Relaxed crystal structures

CoZrI5F (P1), relaxed in r2SCAN+U:
{"group": "P1", "cell": {"a": 6.97, "b": 6.818, "c": 7.15, "alpha": 87.95, "beta": 93.27, "gamma": 63.46}, "sites": [["Co", "1a", 0, 0, 0], ["Zr", "1a", 0.3247, 0.3187, -0.0209], ["I", "1a", 0.6798, 0.9846, 0.2074], ["I", "1a", 0.6606, 0.3107, 0.7548], ["I", "1a", 0.3358, 0.6581, 0.2109], ["I", "1a", 1.0274, 0.6894, 0.7383], ["I", "1a", 1.0327, 0.3002, 0.2418], ["F", "1a", 0.2284, 0.1201, 0.8576]]}

CoZrCl5F (P1), relaxed in r2SCAN+U:
{"group": "P1", "cell": {"a": 6.167, "b": 6.06, "c": 6.178, "alpha": 88.03, "beta": 92.55, "gamma": 62.77}, "sites": [["Co", "1a", 0, 0, 0], ["Zr", "1a", 0.335, 0.3292, 0.9868], ["Cl", "1a", 0.6807, 0.9993, 0.215], ["Cl", "1a", 0.6611, 0.3095, 0.756], ["Cl", "1a", 0.3336, 0.6601, 0.2159], ["Cl", "1a", 0.0278, 0.6855, 0.7502], ["Cl", "1a", 0.0387, 0.3006, 0.2353], ["F", "1a", 0.2464, 0.0942, 0.8345]]}

CoThI5F (P1), relaxed in r2SCAN+U:
{"group": "P1", "cell": {"a": 7.186, "b": 7.037, "c": 7.283, "alpha": 91.76, "beta": 96.46, "gamma": 63.66}, "sites": [["Co", "1a", 0, 0, 0], ["Th", "1a", 0.3233, 0.3132, 0.9758], ["I", "1a", 0.7076, 0.9612, 0.1986], ["I", "1a", 0.6743, 0.3052, 0.754], ["I", "1a", 0.3358, 0.6738, 0.2235], ["I", "1a", 0.0133, 0.6972, 0.7282], ["I", "1a", 0.0358, 0.2947, 0.2558], ["F", "1a", 0.2095, 0.0916, 0.8613]]}

CoTeCl5F (P1), relaxed in r2SCAN+U:
{"group": "P1", "cell": {"a": 6.236, "b": 6.178, "c": 6.143, "alpha": 86.88, "beta": 91.23, "gamma": 62.5}, "sites": [["Co", "1a", 0, 0, 0], ["Te", "1a", 0.3335, 0.3257, 1.0031], ["Cl", "1a", 0.691, 0.9813, 0.2302], ["Cl", "1a", 0.6827, 0.3128, 0.7619], ["Cl", "1a", 0.3321, 0.6617, 0.2243], ["Cl", "1a", 0.0121, 0.6876, 0.7638], ["Cl", "1a", 0.0302, 0.2973, 0.2481], ["F", "1a", 0.2571, 0.0718, 0.8486]]}

K2CoI3F (Cm), relaxed in r2SCAN+U:
{"group": "Cm", "cell": {"a": 9.368, "b": 11.484, "c": 6.968, "beta": 130.04}, "sites": [["K", "4b", 0, 0.2028, 0], ["Co", "2a", 0.351, 0, 0.5038], ["I", "2a", 0.3608, 0, 0.8857], ["I", "4b", 0.0017, 0.3029, 0.5128], ["F", "2a", 0.1055, 0, 0.1922]]}

CoHfBr5F (P21), relaxed in r2SCAN+U:
{"group": "P2_1", "cell": {"a": 6.637, "b": 10.884, "c": 6.63, "beta": 95.52}, "sites": [["Co", "2a", 0.2447, 0, 0.0288], ["Hf", "2a", 0.2537, 0.3251, 0.0092], ["Br", "2a", 0.0827, 0.8292, 0.2318], ["Br", "2a", 0.9128, 0.999, 0.7866], ["Br", "2a", 0.5894, 0.974, 0.2455], ["Br", "2a", 0.4, 0.8552, 0.7726], ["Br", "2a", 0.1364, 0.168, 0.2762], ["F", "2a", 0.3251, 0.1683, 0.8833]]}

CoSnBr5F (P21), relaxed in r2SCAN+U:
{"group": "P2_1", "cell": {"a": 6.61, "b": 10.824, "c": 6.64, "beta": 95.88}, "sites": [["Co", "2a", 0.2591, 0, 0.0149], ["Sn", "2a", 0.2457, 0.3248, 0.0324], ["Br", "2a", 0.0939, 0.8244, 0.2082], ["Br", "2a", 0.917, 1.0014, 0.7707], ["Br", "2a", 0.6007, 0.9685, 0.231], ["Br", "2a", 0.4017, 0.8532, 0.7551], ["Br", "2a", 0.1382, 0.1574, 0.282], ["F", "2a", 0.3288, 0.1675, 0.8897]]}

CoSnBr5F (P21), relaxed in r2SCAN:
{"group": "P2_1", "cell": {"a": 6.621, "b": 10.757, "c": 6.624, "beta": 95.96}, "sites": [["Co", "2a", 0.2612, 0, 0.0153], ["Sn", "2a", 0.246, 0.3272, 0.0356], ["Br", "2a", 0.0943, 0.8288, 0.2064], ["Br", "2a", 0.9196, 0.0042, 0.7695], ["Br", "2a", 0.5994, 0.9711, 0.2291], ["Br", "2a", 0.3998, 0.8573, 0.7538], ["Br", "2a", 0.141, 0.1583, 0.285], ["F", "2a", 0.3266, 0.1686, 0.8911]]}
